Relaxed surfaces of ZnLiP (F-43m)

Miller indices refer to the conventional cell with roughly a = 5.7 Å. A slab's termination, or an adsorbate's site, needn't be the most stable one. Unless it was free, the lattice is the bulk crystal's, which may come from another functional.

A (110) slab (8 Li, 8 P and 8 Zn atoms), relaxed in RPBE:
24
Lattice="4.1114 0 0 0 11.6289 0 0 0 22.2828" pbc="T T F"
Li 0 2.91 6.849
P 2.056 1.39 6.974
Zn 0 0.253 7.434
Zn 2.056 2.891 8.918
Li 2.056 5.677 8.924
P 0 4.292 8.956
P 0 10.157 9.136
Li 2.056 0.097 9.177
Zn 2.056 9.001 9.503
Li 0 2.776 10.927
Zn 0 5.717 10.957
P 2.056 7.171 10.983
P 2.056 1.357 11.299
Zn 0 11.531 11.326
Li 0 8.59 11.356
Zn 2.056 3.187 12.779
P 0 4.343 13.147
Li 2.056 5.912 13.106
P 0 10.106 13.327
Zn 2.056 8.705 13.364
Li 2.056 11.492 13.359
Zn 0 6.067 14.848
P 2.056 7.204 15.308
Li 0 8.724 15.434

A (110) slab with H added as an adsorbate (1 H, 16 Li, 16 P and 16 Zn atoms), relaxed in RPBE with the first 30 atoms held:
49
Lattice="8.2228 0 0 0 11.6289 0 0 0 22.2828" pbc="T T F"
Li 0 2.91 5.599
Li 4.111 2.91 5.599
P 2.056 1.39 5.724
P 6.167 1.39 5.724
Zn 0 0.253 6.184
Zn 4.111 0.253 6.184
Zn 2.056 2.891 7.668
Zn 6.167 2.891 7.668
P 0 4.292 7.706
P 4.111 4.292 7.706
Li 2.056 5.677 7.674
Li 6.167 5.677 7.674
Li 2.056 0.097 7.927
Li 6.167 0.097 7.927
P 0 10.157 7.886
P 4.111 10.157 7.886
Zn 2.056 9.001 8.253
Zn 6.167 9.001 8.253
Li 0 2.776 9.677
Li 4.111 2.776 9.677
Zn 0 5.717 9.707
Zn 4.111 5.717 9.707
P 2.056 7.171 9.733
P 6.167 7.171 9.733
P 2.056 1.357 10.049
P 6.167 1.357 10.049
Li 0 8.59 10.106
Li 4.111 8.59 10.106
Zn 0 11.531 10.076
Zn 4.111 11.531 10.076
Zn 6.166 3.211 11.524
P 0.015 4.331 11.838
P 4.096 4.332 11.837
Li 2.056 5.795 11.806
Li 6.165 5.884 11.848
Zn 2.053 2.839 12.027
Zn 2.055 8.704 12.081
Zn 6.167 8.71 12.114
P 0.009 10.107 12.058
P 4.101 10.106 12.058
Li 6.165 11.517 12.135
Li 2.061 0.154 12.413
H 2.062 1.842 13.329
Zn 4.119 6.034 13.539
Zn 8.214 6.035 13.539
P 2.055 7.179 13.989
P 6.166 7.2 14.03
Li 0.011 8.705 14.177
Li 4.1 8.705 14.178

A (110) slab with H added as an adsorbate (1 H, 16 Li, 16 P and 16 Zn atoms), relaxed in RPBE with the first 30 atoms held:
49
Lattice="8.2228 0 0 0 11.6289 0 0 0 22.2828" pbc="T T F"
Li 0 2.91 5.599
Li 4.111 2.91 5.599
P 2.056 1.39 5.724
P 6.167 1.39 5.724
Zn 0 0.253 6.184
Zn 4.111 0.253 6.184
Zn 2.056 2.891 7.668
Zn 6.167 2.891 7.668
P 0 4.292 7.706
P 4.111 4.292 7.706
Li 2.056 5.677 7.674
Li 6.167 5.677 7.674
Li 2.056 0.097 7.927
Li 6.167 0.097 7.927
P 0 10.157 7.886
P 4.111 10.157 7.886
Zn 2.056 9.001 8.253
Zn 6.167 9.001 8.253
Li 0 2.776 9.677
Li 4.111 2.776 9.677
Zn 0 5.717 9.707
Zn 4.111 5.717 9.707
P 2.056 7.171 9.733
P 6.167 7.171 9.733
P 2.056 1.357 10.049
P 6.167 1.357 10.049
Li 0 8.59 10.106
Li 4.111 8.59 10.106
Zn 0 11.531 10.076
Zn 4.111 11.531 10.076
Zn 2.047 3.226 11.502
Zn 6.176 3.226 11.501
P 0 4.372 11.844
P 4.112 4.381 11.854
Li 1.895 5.964 11.935
Li 6.326 5.963 11.933
P 0.001 10.118 12.064
P 4.112 10.129 12.073
Zn 2.07 8.719 12.153
Zn 6.154 8.719 12.151
Li 2.051 11.54 12.155
Li 6.175 11.54 12.155
Zn 4.112 6.127 13.546
P 2.065 7.233 14.04
P 6.163 7.233 14.038
Li 0.003 8.609 14.139
Zn 8.217 5.714 14.178
Li 4.115 8.726 14.302
H 0.012 4.661 15.348

A (110) slab with H added as an adsorbate (1 H, 16 Li, 16 P and 16 Zn atoms), relaxed in RPBE with the first 30 atoms held:
49
Lattice="8.2228 0 0 0 11.6289 0 0 0 22.2828" pbc="T T F"
Li 0 2.91 5.599
Li 4.111 2.91 5.599
P 2.056 1.39 5.724
P 6.167 1.39 5.724
Zn 0 0.253 6.184
Zn 4.111 0.253 6.184
Zn 2.056 2.891 7.668
Zn 6.167 2.891 7.668
P 0 4.292 7.706
P 4.111 4.292 7.706
Li 2.056 5.677 7.674
Li 6.167 5.677 7.674
Li 2.056 0.097 7.927
Li 6.167 0.097 7.927
P 0 10.157 7.886
P 4.111 10.157 7.886
Zn 2.056 9.001 8.253
Zn 6.167 9.001 8.253
Li 0 2.776 9.677
Li 4.111 2.776 9.677
Zn 0 5.717 9.707
Zn 4.111 5.717 9.707
P 2.056 7.171 9.733
P 6.167 7.171 9.733
P 2.056 1.357 10.049
P 6.167 1.357 10.049
Li 0 8.59 10.106
Li 4.111 8.59 10.106
Zn 0 11.531 10.076
Zn 4.111 11.531 10.076
Zn 2.055 3.184 11.513
Zn 6.166 3.221 11.507
P 4.111 4.377 11.885
P 8.222 4.377 11.886
Li 2.055 5.888 11.874
Li 6.166 5.981 11.891
Zn 2.053 8.66 11.998
P 0.004 10.102 12.029
P 4.099 10.104 12.033
Li 6.165 11.517 12.097
Zn 6.162 8.794 12.356
Li 2.048 11.319 13.038
Zn 4.135 6.189 13.605
Zn 8.196 6.189 13.6
P 2.054 7.235 13.973
P 6.166 7.237 14.139
Li 0.675 9.375 14.439
Li 3.416 9.383 14.449
H 2.043 10.581 14.745

A (110) slab with H added as an adsorbate (1 H, 16 Li, 16 P and 16 Zn atoms, net moment 1 μB), relaxed in RPBE with the first 30 atoms held:
49
Lattice="8.2228 0 0 0 11.6289 0 0 0 22.2828" pbc="T T F"
Li 0 2.91 5.599
Li 4.111 2.91 5.599
P 2.056 1.39 5.724
P 6.167 1.39 5.724
Zn 0 0.253 6.184
Zn 4.111 0.253 6.184
Zn 2.056 2.891 7.668
Zn 6.167 2.891 7.668
P 0 4.292 7.706
P 4.111 4.292 7.706
Li 2.056 5.677 7.674
Li 6.167 5.677 7.674
Li 2.056 0.097 7.927
Li 6.167 0.097 7.927
P 0 10.157 7.886
P 4.111 10.157 7.886
Zn 2.056 9.001 8.253
Zn 6.167 9.001 8.253
Li 0 2.776 9.677
Li 4.111 2.776 9.677
Zn 0 5.717 9.707
Zn 4.111 5.717 9.707
P 2.056 7.171 9.733
P 6.167 7.171 9.733
P 2.056 1.357 10.049
P 6.167 1.357 10.049
Li 0 8.59 10.106
Li 4.111 8.59 10.106
Zn 0 11.531 10.076
Zn 4.111 11.531 10.076
Zn 2.055 3.187 11.533
Zn 6.167 3.196 11.525
P 0.005 4.356 11.897
P 4.106 4.354 11.9
Li 2.056 5.934 11.948
Li 6.168 5.932 11.876
Zn 2.053 8.71 11.866
Zn 6.166 8.696 12.143
P 0.013 10.089 12.091
P 4.096 10.087 12.093
Li 2.055 11.502 12.13
Li 6.165 11.479 12.095
Zn 4.141 5.956 13.715
Zn 8.194 5.96 13.712
P 6.165 7.198 14.079
Li 0.14 8.617 14.158
Li 3.973 8.617 14.162
P 2.056 6.843 14.643
H 2.061 6.16 15.925

A (110) slab (16 Li, 16 P and 16 Zn atoms), relaxed in RPBE with the first 30 atoms held:
48
Lattice="8.2228 0 0 0 11.6289 0 0 0 22.2828" pbc="T T F"
Li 0 2.91 5.599
Li 4.111 2.91 5.599
P 2.056 1.39 5.724
P 6.167 1.39 5.724
Zn 0 0.253 6.184
Zn 4.111 0.253 6.184
Zn 2.056 2.891 7.668
Zn 6.167 2.891 7.668
P 0 4.292 7.706
P 4.111 4.292 7.706
Li 2.056 5.677 7.674
Li 6.167 5.677 7.674
Li 2.056 0.097 7.927
Li 6.167 0.097 7.927
P 0 10.157 7.886
P 4.111 10.157 7.886
Zn 2.056 9.001 8.253
Zn 6.167 9.001 8.253
Li 0 2.776 9.677
Li 4.111 2.776 9.677
Zn 0 5.717 9.707
Zn 4.111 5.717 9.707
P 2.056 7.171 9.733
P 6.167 7.171 9.733
P 2.056 1.357 10.049
P 6.167 1.357 10.049
Li 0 8.59 10.106
Li 4.111 8.59 10.106
Zn 0 11.531 10.076
Zn 4.111 11.531 10.076
Zn 2.056 3.185 11.532
Zn 6.167 3.184 11.532
P 0 4.343 11.897
P 4.111 4.343 11.897
Li 2.056 5.913 11.858
Li 6.167 5.91 11.855
Zn 2.056 8.709 12.119
Zn 6.167 8.705 12.114
P 4.113 10.108 12.077
P 8.221 10.108 12.077
Li 2.056 11.491 12.106
Li 6.167 11.495 12.11
Zn 0.001 6.067 13.599
Zn 4.11 6.067 13.599
P 2.056 7.209 14.061
P 6.167 7.204 14.057
Li 4.112 8.728 14.185
Li 8.222 8.728 14.185
